Relaxed structures: Li2HgBr4

One point defect at a time was put into Li2HgBr4: Hg-on-Li antisite; Li-on-Hg antisite. The perfect cell has 35 atoms. Its lattice was held, and the atoms relaxed.

Li2HgBr4 (I-42m), relaxed in r2SCAN:
{"group": "I-42m", "cell": {"a": 5.921, "c": 11.683}, "sites": [["Br", "8i", 0.2384, 0.2384, 0.6284], ["Hg", "2a", 0, 0, 0], ["Li", "4d", 0, 0.5, 0.25]]}

Li2HgBr4 (I-42m), relaxed in PBEsol:
{"group": "I-42m", "cell": {"a": 5.877, "c": 11.515}, "sites": [["Br", "8i", 0.2367, 0.2367, 0.6274], ["Hg", "2a", 0, 0, 0], ["Li", "4d", 0, 0.5, 0.25]]}

Li2HgBr4 (I-42m), relaxed in r2SCAN+D4:
{"group": "I-42m", "cell": {"a": 5.864, "c": 11.607}, "sites": [["Br", "8i", 0.2349, 0.2349, 0.6276], ["Hg", "2a", 0, 0, 0], ["Li", "4d", 0, 0.5, 0.25]]}

A neutral Hg-on-Li antisite in Li2HgBr4 (I-42m), 35-atom cell, spin-polarized, relaxed in r2SCAN:
{"group": "I-4", "cell": {"a": 13.241, "c": 11.683}, "sites": [["Br", "8g", 0.0435, 0.1733, 0.3524], ["Br", "8g", 0.0477, 0.6545, 0.1158], ["Br", "8g", 0.0478, 0.6442, 0.6253], ["Br", "8g", 0.0557, 0.1483, 0.8788], ["Br", "8g", 0.2374, 0.7588, 0.3846], ["Hg", "2b", 0, 0, 0.5], ["Hg", "2c", 0, 0.5, 0.25], ["Hg", "8g", 0.1047, 0.7954, 0.758], ["Li", "2a", 0, 0, 0], ["Li", "8g", 0.0972, 0.3022, 0.4978], ["Li", "8g", 0.1042, 0.3004, 0.9968]]}

A neutral Hg-on-Li antisite in Li2HgBr4 (I-42m), 35-atom cell, spin-polarized, relaxed in PBEsol:
{"group": "I-4", "cell": {"a": 13.142, "c": 11.515}, "sites": [["Br", "8g", 0.0425, 0.1683, 0.3527], ["Br", "8g", 0.0471, 0.642, 0.6253], ["Br", "8g", 0.0502, 0.6564, 0.1188], ["Br", "8g", 0.0563, 0.1489, 0.8789], ["Br", "8g", 0.2346, 0.7596, 0.383], ["Hg", "2b", 0, 0, 0.5], ["Hg", "2c", 0, 0.5, 0.25], ["Hg", "8g", 0.1049, 0.793, 0.7595], ["Li", "2a", 0, 0, 0], ["Li", "8g", 0.0967, 0.3004, 0.4972], ["Li", "8g", 0.1031, 0.301, 0.9987]]}

A neutral Hg-on-Li antisite in Li2HgBr4 (I-42m), 35-atom cell, spin-polarized, relaxed in r2SCAN+D4:
{"group": "I-4", "cell": {"a": 13.113, "c": 11.607}, "sites": [["Br", "8g", 0.0419, 0.1741, 0.3519], ["Br", "8g", 0.0472, 0.6421, 0.6264], ["Br", "8g", 0.0483, 0.6562, 0.1159], ["Br", "8g", 0.0582, 0.1473, 0.8778], ["Br", "8g", 0.2354, 0.7593, 0.3835], ["Hg", "2b", 0, 0, 0.5], ["Hg", "2c", 0, 0.5, 0.25], ["Hg", "8g", 0.1043, 0.7956, 0.7584], ["Li", "2a", 0, 0, 0], ["Li", "8g", 0.097, 0.302, 0.4985], ["Li", "8g", 0.1046, 0.3004, 0.9965]]}

A neutral Li-on-Hg antisite in Li2HgBr4 (I-42m), 35-atom cell, spin-polarized, relaxed in r2SCAN:
{"group": "I-4", "cell": {"a": 13.241, "c": 11.683}, "sites": [["Br", "8g", 0.0426, 0.6521, 0.1274], ["Br", "8g", 0.047, 0.1414, 0.8672], ["Br", "8g", 0.0473, 0.1449, 0.3739], ["Br", "8g", 0.0598, 0.6464, 0.6283], ["Br", "8g", 0.243, 0.2517, 0.1279], ["Hg", "8g", 0.0987, 0.3013, 0.5023], ["Li", "2a", 0, 0, 0], ["Li", "2c", 0, 0.5, 0.25], ["Li", "2d", 0, 0.5, 0.75], ["Li", "8g", 0.0992, 0.8009, 0.7502], ["Li", "8g", 0.1006, 0.8008, 0.2488]]}

A neutral Li-on-Hg antisite in Li2HgBr4 (I-42m), 35-atom cell, spin-polarized, relaxed in PBEsol:
{"group": "I-4", "cell": {"a": 13.142, "c": 11.515}, "sites": [["Br", "8g", 0.042, 0.6524, 0.1265], ["Br", "8g", 0.0469, 0.1433, 0.3734], ["Br", "8g", 0.0478, 0.1439, 0.8692], ["Br", "8g", 0.0604, 0.6461, 0.6264], ["Br", "8g", 0.2416, 0.2521, 0.1261], ["Hg", "8g", 0.0989, 0.3002, 0.5017], ["Li", "2a", 0, 0, 0], ["Li", "2c", 0, 0.5, 0.25], ["Li", "2d", 0, 0.5, 0.75], ["Li", "8g", 0.0981, 0.8001, 0.7513], ["Li", "8g", 0.1018, 0.8013, 0.248]]}

A neutral Li-on-Hg antisite in Li2HgBr4 (I-42m), 35-atom cell, spin-polarized, relaxed in r2SCAN+D4:
{"group": "I-4", "cell": {"a": 13.113, "c": 11.607}, "sites": [["Br", "8g", 0.041, 0.6525, 0.1262], ["Br", "8g", 0.0465, 0.1424, 0.3736], ["Br", "8g", 0.048, 0.1453, 0.8707], ["Br", "8g", 0.0622, 0.646, 0.6276], ["Br", "8g", 0.2413, 0.2531, 0.1268], ["Hg", "8g", 0.0982, 0.3005, 0.5024], ["Li", "2a", 0, 0, 0], ["Li", "2c", 0, 0.5, 0.25], ["Li", "2d", 0, 0.5, 0.75], ["Li", "8g", 0.0988, 0.8008, 0.7517], ["Li", "8g", 0.1011, 0.8014, 0.2472]]}
